Relaxed structures from a DFT study of CH2C adsorbed on Pt(111)

They can include metastable forms and reference structures, such as a clean host or a free molecule. Learned potentials proposed many of the starting structures, and made any amorphous part.

A slab (C2H2Pt76), relaxed in rev-vdW-DF2 with the first 38 atoms held:
80
Lattice="12.1874 0 0 -6.0937 10.5546 0 0 0 22.5" pbc="T T F"
Pt 0 0 6
Pt 4.811 0.555 6
Pt 9.622 1.111 6
Pt 2.245 1.667 6
Pt 7.056 2.222 6
Pt -0.321 2.777 6
Pt 4.49 3.333 6
Pt 9.301 3.889 6
Pt 1.924 4.444 6
Pt 6.735 5 6
Pt -0.641 5.555 6
Pt 4.169 6.111 6
Pt -3.207 6.666 6
Pt 1.604 7.222 6
Pt 6.414 7.777 6
Pt -0.962 8.333 6
Pt 3.849 8.888 6
Pt -3.528 9.444 6
Pt 1.283 9.999 6
Pt 3.207 0.37 8.283
Pt 8.018 0.926 8.283
Pt 0.641 1.481 8.283
Pt 5.452 2.037 8.283
Pt 10.263 2.592 8.283
Pt 2.886 3.148 8.283
Pt 7.697 3.703 8.283
Pt 0.321 4.259 8.283
Pt 5.132 4.814 8.283
Pt -2.245 5.37 8.283
Pt 2.566 5.925 8.283
Pt 7.377 6.481 8.283
Pt 0 7.036 8.283
Pt 4.811 7.592 8.283
Pt -2.566 8.147 8.283
Pt 2.245 8.703 8.283
Pt -5.132 9.258 8.283
Pt -0.321 9.814 8.283
Pt 4.49 10.369 8.283
Pt 6.408 0.748 10.536
Pt 11.227 1.306 10.534
Pt 8.648 2.415 10.536
Pt -1.283 4.081 10.537
Pt 8.324 5.186 10.532
Pt 5.767 6.303 10.535
Pt -1.603 6.853 10.531
Pt 3.202 7.408 10.538
Pt -4.173 7.979 10.534
Pt 0.638 8.515 10.535
Pt 5.455 9.09 10.537
Pt -1.927 9.635 10.539
Pt 2.883 10.192 10.534
Pt 1.616 0.218 10.568
Pt 3.845 1.861 10.57
Pt 1.297 2.965 10.579
Pt 6.063 3.521 10.567
Pt 3.524 4.62 10.582
Pt 0.98 5.717 10.601
Pt -0.006 0.019 12.835
Pt 4.844 0.525 12.83
Pt 9.622 1.133 12.827
Pt 7.077 2.234 12.839
Pt -0.364 2.798 12.814
Pt 9.282 3.917 12.834
Pt 6.733 5.023 12.836
Pt -0.716 5.609 12.846
Pt 4.178 6.173 12.814
Pt -3.232 6.682 12.823
Pt 1.587 7.319 12.846
Pt 6.409 7.802 12.829
Pt -0.976 8.351 12.84
Pt 3.845 8.932 12.83
Pt -3.534 9.437 12.837
Pt 1.291 10.038 12.834
Pt 2.23 1.604 12.954
Pt 4.57 3.344 12.954
Pt 1.807 4.617 12.958
C 2.907 3.139 14
C 2.306 3.945 14.989
H 1.418 3.581 15.514
H 2.907 4.691 15.516

A slab (C2H2Pt76), relaxed in rev-vdW-DF2 with the first 38 atoms held:
80
Lattice="12.1874 0 0 -6.0937 10.5546 0 0 0 22.5" pbc="T T F"
Pt 0 0 6
Pt 4.811 0.555 6
Pt 9.622 1.111 6
Pt 2.245 1.667 6
Pt 7.056 2.222 6
Pt -0.321 2.777 6
Pt 4.49 3.333 6
Pt 9.301 3.889 6
Pt 1.924 4.444 6
Pt 6.735 5 6
Pt -0.641 5.555 6
Pt 4.169 6.111 6
Pt -3.207 6.666 6
Pt 1.604 7.222 6
Pt 6.414 7.777 6
Pt -0.962 8.333 6
Pt 3.849 8.888 6
Pt -3.528 9.444 6
Pt 1.283 9.999 6
Pt 3.207 0.37 8.283
Pt 8.018 0.926 8.283
Pt 0.641 1.481 8.283
Pt 5.452 2.037 8.283
Pt 10.263 2.592 8.283
Pt 2.886 3.148 8.283
Pt 7.697 3.703 8.283
Pt 0.321 4.259 8.283
Pt 5.132 4.814 8.283
Pt -2.245 5.37 8.283
Pt 2.566 5.925 8.283
Pt 7.377 6.481 8.283
Pt 0 7.036 8.283
Pt 4.811 7.592 8.283
Pt -2.566 8.147 8.283
Pt 2.245 8.703 8.283
Pt -5.132 9.258 8.283
Pt -0.321 9.814 8.283
Pt 4.49 10.369 8.283
Pt 1.597 0.183 10.531
Pt 3.845 1.85 10.534
Pt 1.274 2.964 10.536
Pt 6.091 3.508 10.527
Pt -1.29 4.067 10.541
Pt 3.525 4.635 10.538
Pt 8.335 5.17 10.538
Pt 0.959 5.747 10.529
Pt 5.768 6.292 10.539
Pt -1.609 6.848 10.536
Pt -4.18 7.956 10.538
Pt -1.934 9.625 10.542
Pt 6.414 0.718 10.574
Pt 11.212 1.291 10.56
Pt 8.665 2.382 10.565
Pt 3.212 7.428 10.567
Pt 0.638 8.533 10.572
Pt 5.439 9.07 10.561
Pt 2.887 10.182 10.579
Pt 0.049 0.008 12.824
Pt 4.754 0.58 12.839
Pt 2.232 1.687 12.83
Pt 7.019 2.27 12.823
Pt -0.311 2.792 12.841
Pt 4.474 3.34 12.835
Pt 9.291 3.9 12.841
Pt 1.926 4.447 12.828
Pt 6.726 5.007 12.831
Pt -0.656 5.552 12.83
Pt 4.168 6.104 12.841
Pt -3.224 6.659 12.829
Pt 1.582 7.181 12.822
Pt 6.427 7.769 12.845
Pt -1.014 8.308 12.836
Pt -3.537 9.438 12.836
Pt 1.154 9.99 12.947
Pt 9.648 1.171 12.963
Pt 3.889 8.847 12.966
C 2.937 10.195 14.047
C 1.915 10.076 15.016
H 7.656 0.414 15.539
H 1.776 9.123 15.534
